Relaxed structures: P4/nmm Bi2OS2(001) on I4/mcm BaTe2(101)

8 cells of Bi2OS2(001) on 3 of BaTe2(101), with [1-10] along [10-1]; the film is strained by +2.8% and −3.3% in the plane and +0.7% along its normal. The learned potential PET-MAD placed the film on the substrate, for up to three pairs of terminations. DFT then relaxed up to 6 Å on each side of the interface, with the rest of the substrate held and the rest of the film rigid, and the same atoms of each slab alone.

The interface (24 Ba, 64 Bi, 32 O, 64 S and 48 Te atoms), relaxed in r2SCAN+rVV10:
232
Lattice="-9.7266 6.1039 0 -0.8824 -12.2078 0 0 0 64" pbc="T T F"
Te -3.507 -6.352 7.681
Te -6.455 -0.248 7.681
Te -9.403 5.856 7.681
Ba -3.322 -10.136 8.41
Ba -6.27 -4.032 8.41
Ba -9.218 2.072 8.41
Te -5.899 -7.662 8.829
Te -8.847 -1.558 8.829
Te -2.068 -1.558 8.829
Te -1.107 -8.9 10.675
Te -4.054 -2.796 10.675
Te -7.003 3.308 10.675
Ba -10.292 -6.286 11.147
Ba -3.513 -6.286 11.147
Ba -6.461 -0.182 11.147
Te -6.916 -5.294 11.79
Te -9.864 0.81 11.79
Te -3.085 0.81 11.79
Te -3.981 -9.098 13.381
Te -6.929 -2.994 13.381
Te -9.877 3.11 13.381
Ba -0.592 -8.136 14.015
Ba -3.54 -2.033 14.015
Ba -6.488 4.071 14.015
Te -9.71 -5.503 14.649
Te -2.931 -5.503 14.649
Te -5.88 0.601 14.649
Te -5.03 -6.516 16.186
Te -7.979 -0.412 16.186
Te -1.2 -0.413 16.186
Ba -7.37 -3.883 16.82
Ba -0.592 -3.883 16.82
Ba -3.54 2.221 16.82
Te -1.033 -9.025 17.454
Te -3.981 -2.921 17.454
Te -6.929 3.183 17.454
Te -7.811 -6.694 18.991
Te -1.033 -6.694 18.991
Te -3.981 -0.59 18.991
Ba -4.422 -5.733 19.625
Ba -7.37 0.371 19.625
Ba -0.592 0.371 19.625
Te -3.814 -9.203 20.259
Te -6.762 -3.099 20.259
Te -9.71 3.005 20.259
Te -8.861 -4.113 21.797
Te -2.082 -4.113 21.797
Te -5.03 1.991 21.797
Ba -1.474 -7.583 22.431
Ba -4.422 -1.479 22.431
Ba -7.37 4.625 22.431
Te -4.863 -6.621 23.065
Te -7.811 -0.517 23.065
Te -1.033 -0.517 23.065
Te -1.835 -10.357 24.588
Te -7.683 1.781 24.617
Te -4.818 -4.321 24.658
Ba -8.164 -3.327 25.169
Ba -5.235 -9.473 25.254
Ba -1.329 -3.401 25.289
Te -7.751 -6.927 25.841
Te -0.954 -6.818 25.864
Te -3.595 -0.789 25.856
Te -5.738 -1.901 27.336
Te -8.684 4.152 27.631
Ba -1.927 -11.301 28.059
Te -1.916 -5.517 28.142
Ba -5.62 -5.287 28.092
Ba -8.118 0.492 28.11
Te -3.977 -8.352 28.392
Te -8.641 -3.47 28.428
Te -4.64 1.542 28.499
S -2.96 -4.273 31.117
S -8.394 2.321 31.077
S -0.97 -11.89 31.152
S -6.433 -5.29 31.22
S -7.793 -1.143 31.206
S -3.542 -0.693 31.305
S -1.616 -8.277 31.508
Bi -9.07 -3.582 31.625
Bi -8.029 -7.471 31.682
Bi -4.156 -6.698 31.724
Bi -5.174 -2.828 31.658
Bi -1.342 -2.087 31.695
Bi -10.053 0.201 31.744
Bi -6.141 0.982 31.729
Bi -3.231 -10.44 31.771
S -5.762 -8.851 32.033
S -5.177 -2.854 34.149
S -3.184 -10.503 34.248
S -8.174 -7.367 34.169
S -4.153 -6.591 34.231
S -9.039 -3.61 34.223
S -1.32 -2.087 34.177
S -10.032 0.247 34.233
S -6.223 0.95 34.246
Bi -5.634 -8.938 35.579
Bi -1.766 -8.175 35.579
Bi -10.497 -5.886 35.579
Bi -6.629 -5.123 35.579
Bi -2.761 -4.36 35.579
Bi -7.624 -1.308 35.579
Bi -3.756 -0.545 35.579
Bi -8.619 2.507 35.579
O -1.27 -10.082 36.836
O -3.7 -8.557 36.837
O -6.133 -7.03 36.836
O -2.265 -6.267 36.836
O -8.563 -5.505 36.837
O -4.695 -4.742 36.837
O -0.827 -3.979 36.837
O -7.128 -3.215 36.836
O -3.26 -2.452 36.836
O -9.559 -1.69 36.837
O -5.691 -0.927 36.837
O -1.823 -0.164 36.837
O -8.123 0.6 36.836
O -4.255 1.363 36.836
O -6.686 2.888 36.837
O -9.119 4.415 36.836
Bi -3.205 -10.462 38.095
Bi -8.068 -7.41 38.095
Bi -4.2 -6.647 38.095
Bi -9.063 -3.595 38.095
Bi -5.196 -2.833 38.095
Bi -1.327 -2.07 38.095
Bi -10.059 0.22 38.095
Bi -6.191 0.983 38.095
S -5.634 -8.938 39.468
S -1.766 -8.175 39.468
S -10.497 -5.886 39.468
S -6.629 -5.123 39.468
S -2.761 -4.36 39.468
S -7.625 -1.308 39.468
S -3.756 -0.545 39.468
S -8.62 2.507 39.468
Bi -5.635 -8.935 41.974
Bi -1.767 -8.172 41.974
Bi -10.498 -5.883 41.974
Bi -6.63 -5.12 41.974
Bi -2.762 -4.357 41.974
Bi -7.625 -1.305 41.974
Bi -3.757 -0.542 41.974
Bi -8.62 2.51 41.974
S -3.204 -10.458 42.366
S -8.068 -7.406 42.366
S -4.199 -6.643 42.366
S -9.063 -3.591 42.366
S -5.195 -2.828 42.366
S -1.327 -2.065 42.366
S -10.058 0.224 42.366
S -6.19 0.987 42.366
S -5.633 -8.941 45.319
S -1.765 -8.178 45.319
S -10.496 -5.889 45.319
S -6.628 -5.126 45.319
S -2.76 -4.363 45.319
S -7.623 -1.311 45.319
S -3.755 -0.548 45.319
S -8.618 2.504 45.319
Bi -3.206 -10.465 45.712
Bi -8.069 -7.413 45.712
Bi -4.201 -6.65 45.712
Bi -9.064 -3.598 45.712
Bi -5.196 -2.835 45.712
Bi -1.328 -2.072 45.712
Bi -10.059 0.217 45.712
Bi -6.191 0.98 45.712
S -3.204 -10.463 48.219
S -8.067 -7.412 48.219
S -4.199 -6.649 48.219
S -9.062 -3.597 48.219
S -5.194 -2.834 48.219
S -1.326 -2.071 48.219
S -10.057 0.218 48.219
S -6.189 0.981 48.219
Bi -5.634 -8.938 49.591
Bi -1.766 -8.175 49.591
Bi -10.497 -5.886 49.591
Bi -6.629 -5.123 49.591
Bi -2.761 -4.36 49.591
Bi -7.624 -1.308 49.591
Bi -3.756 -0.545 49.591
Bi -8.619 2.507 49.591
O -1.27 -10.082 50.848
O -3.7 -8.557 50.848
O -6.133 -7.03 50.848
O -2.265 -6.267 50.848
O -8.563 -5.505 50.848
O -4.695 -4.742 50.848
O -0.827 -3.979 50.848
O -7.128 -3.215 50.848
O -3.26 -2.452 50.848
O -9.559 -1.69 50.848
O -5.691 -0.927 50.848
O -1.823 -0.164 50.848
O -8.123 0.6 50.848
O -4.255 1.363 50.848
O -6.686 2.888 50.848
O -9.119 4.415 50.848
Bi -3.205 -10.462 52.106
Bi -8.068 -7.41 52.106
Bi -4.2 -6.647 52.106
Bi -9.063 -3.595 52.106
Bi -5.196 -2.833 52.106
Bi -1.327 -2.07 52.106
Bi -10.059 0.22 52.106
Bi -6.191 0.983 52.106
S -5.632 -8.939 53.459
S -1.764 -8.176 53.459
S -10.495 -5.887 53.459
S -6.627 -5.124 53.459
S -2.759 -4.361 53.459
S -7.622 -1.309 53.459
S -3.754 -0.546 53.459
S -8.617 2.506 53.459
Bi -5.639 -8.936 55.947
Bi -1.771 -8.173 55.947
Bi -10.503 -5.884 55.947
Bi -6.635 -5.121 55.947
Bi -2.767 -4.358 55.947
Bi -7.63 -1.306 55.947
Bi -3.762 -0.543 55.947
Bi -8.625 2.509 55.947
S -3.199 -10.461 56.329
S -8.062 -7.409 56.329
S -4.194 -6.646 56.329
S -9.058 -3.594 56.329
S -5.189 -2.831 56.329
S -1.321 -2.068 56.329
S -10.053 0.221 56.329
S -6.185 0.984 56.329

The strained slab of P4/nmm Bi2OS2(001) alone (64 Bi, 32 O and 64 S atoms), relaxed in r2SCAN+rVV10:
160
Lattice="-9.7266 6.1039 0 -0.8824 -12.2078 0 0 0 38.4" pbc="T T F"
S -5.489 -9.001 6.695
S -1.619 -8.238 6.695
S -10.351 -5.949 6.692
S -6.483 -5.185 6.695
S -2.614 -4.423 6.695
S -7.477 -1.371 6.693
S -3.61 -0.607 6.694
S -8.472 2.444 6.695
Bi -3.24 -10.419 7.106
Bi -8.103 -7.367 7.106
Bi -4.234 -6.604 7.105
Bi -9.098 -3.552 7.107
Bi -5.228 -2.789 7.106
Bi -1.361 -2.027 7.103
Bi -10.092 0.262 7.105
Bi -6.224 1.024 7.105
S -3.217 -10.438 9.598
S -8.078 -7.386 9.599
S -4.212 -6.623 9.597
S -9.072 -3.57 9.599
S -5.205 -2.807 9.599
S -1.34 -2.045 9.597
S -10.068 0.245 9.598
S -6.2 1.008 9.598
Bi -5.647 -8.911 10.958
Bi -1.779 -8.148 10.958
Bi -10.511 -5.859 10.958
Bi -6.643 -5.096 10.958
Bi -2.775 -4.333 10.958
Bi -7.638 -1.281 10.958
Bi -3.77 -0.518 10.958
Bi -8.633 2.534 10.958
O -1.283 -10.055 12.215
O -3.714 -8.53 12.215
O -6.147 -7.003 12.215
O -2.279 -6.24 12.215
O -8.577 -5.478 12.215
O -4.709 -4.715 12.215
O -0.841 -3.952 12.215
O -7.142 -3.188 12.215
O -3.274 -2.425 12.215
O -9.572 -1.663 12.215
O -5.704 -0.9 12.215
O -1.836 -0.137 12.215
O -8.137 0.627 12.215
O -4.269 1.39 12.215
O -6.7 2.915 12.215
O -9.132 4.442 12.215
Bi -3.219 -10.435 13.473
Bi -8.082 -7.384 13.473
Bi -4.214 -6.621 13.473
Bi -9.077 -3.569 13.473
Bi -5.209 -2.806 13.473
Bi -1.341 -2.043 13.473
Bi -10.072 0.246 13.473
Bi -6.204 1.009 13.473
S -5.648 -8.911 14.847
S -1.78 -8.148 14.847
S -10.511 -5.859 14.847
S -6.643 -5.096 14.847
S -2.775 -4.333 14.847
S -7.638 -1.281 14.847
S -3.77 -0.518 14.847
S -8.633 2.534 14.847
Bi -5.648 -8.908 17.353
Bi -1.78 -8.145 17.353
Bi -10.512 -5.856 17.353
Bi -6.644 -5.093 17.353
Bi -2.776 -4.33 17.353
Bi -7.639 -1.278 17.353
Bi -3.771 -0.515 17.353
Bi -8.634 2.537 17.353
S -3.218 -10.431 17.745
S -8.081 -7.379 17.745
S -4.213 -6.616 17.745
S -9.076 -3.564 17.745
S -5.208 -2.801 17.745
S -1.34 -2.038 17.745
S -10.072 0.251 17.745
S -6.204 1.014 17.745
S -5.646 -8.914 20.697
S -1.778 -8.151 20.697
S -10.51 -5.862 20.697
S -6.642 -5.099 20.697
S -2.774 -4.336 20.697
S -7.637 -1.284 20.697
S -3.769 -0.521 20.697
S -8.632 2.531 20.697
Bi -3.219 -10.438 21.091
Bi -8.083 -7.386 21.091
Bi -4.215 -6.623 21.091
Bi -9.078 -3.571 21.091
Bi -5.21 -2.808 21.091
Bi -1.342 -2.045 21.091
Bi -10.073 0.244 21.091
Bi -6.205 1.007 21.091
S -3.217 -10.437 23.597
S -8.081 -7.385 23.597
S -4.213 -6.622 23.597
S -9.076 -3.57 23.597
S -5.208 -2.807 23.597
S -1.34 -2.044 23.597
S -10.071 0.245 23.597
S -6.203 1.008 23.597
Bi -5.647 -8.911 24.969
Bi -1.779 -8.148 24.969
Bi -10.511 -5.859 24.969
Bi -6.643 -5.096 24.969
Bi -2.775 -4.333 24.969
Bi -7.638 -1.281 24.969
Bi -3.77 -0.518 24.969
Bi -8.633 2.534 24.969
O -1.283 -10.055 26.226
O -3.714 -8.53 26.227
O -6.147 -7.003 26.226
O -2.279 -6.24 26.226
O -8.577 -5.478 26.227
O -4.709 -4.715 26.227
O -0.841 -3.952 26.227
O -7.142 -3.188 26.226
O -3.274 -2.425 26.226
O -9.572 -1.663 26.227
O -5.704 -0.9 26.227
O -1.836 -0.137 26.227
O -8.137 0.627 26.226
O -4.269 1.39 26.226
O -6.7 2.915 26.227
O -9.132 4.442 26.226
Bi -3.219 -10.435 27.485
Bi -8.082 -7.384 27.485
Bi -4.214 -6.621 27.485
Bi -9.077 -3.569 27.485
Bi -5.209 -2.806 27.485
Bi -1.341 -2.043 27.485
Bi -10.072 0.246 27.485
Bi -6.204 1.009 27.485
S -5.645 -8.912 28.837
S -1.777 -8.149 28.837
S -10.509 -5.86 28.837
S -6.641 -5.097 28.837
S -2.772 -4.334 28.837
S -7.636 -1.282 28.837
S -3.768 -0.519 28.837
S -8.631 2.533 28.837
Bi -5.653 -8.909 31.326
Bi -1.785 -8.146 31.326
Bi -10.517 -5.857 31.326
Bi -6.649 -5.095 31.326
Bi -2.78 -4.332 31.326
Bi -7.644 -1.28 31.326
Bi -3.776 -0.517 31.326
Bi -8.639 2.535 31.326
S -3.213 -10.434 31.707
S -8.076 -7.382 31.707
S -4.208 -6.619 31.707
S -9.071 -3.567 31.707
S -5.203 -2.804 31.707
S -1.335 -2.041 31.707
S -10.066 0.248 31.707
S -6.198 1.01 31.707
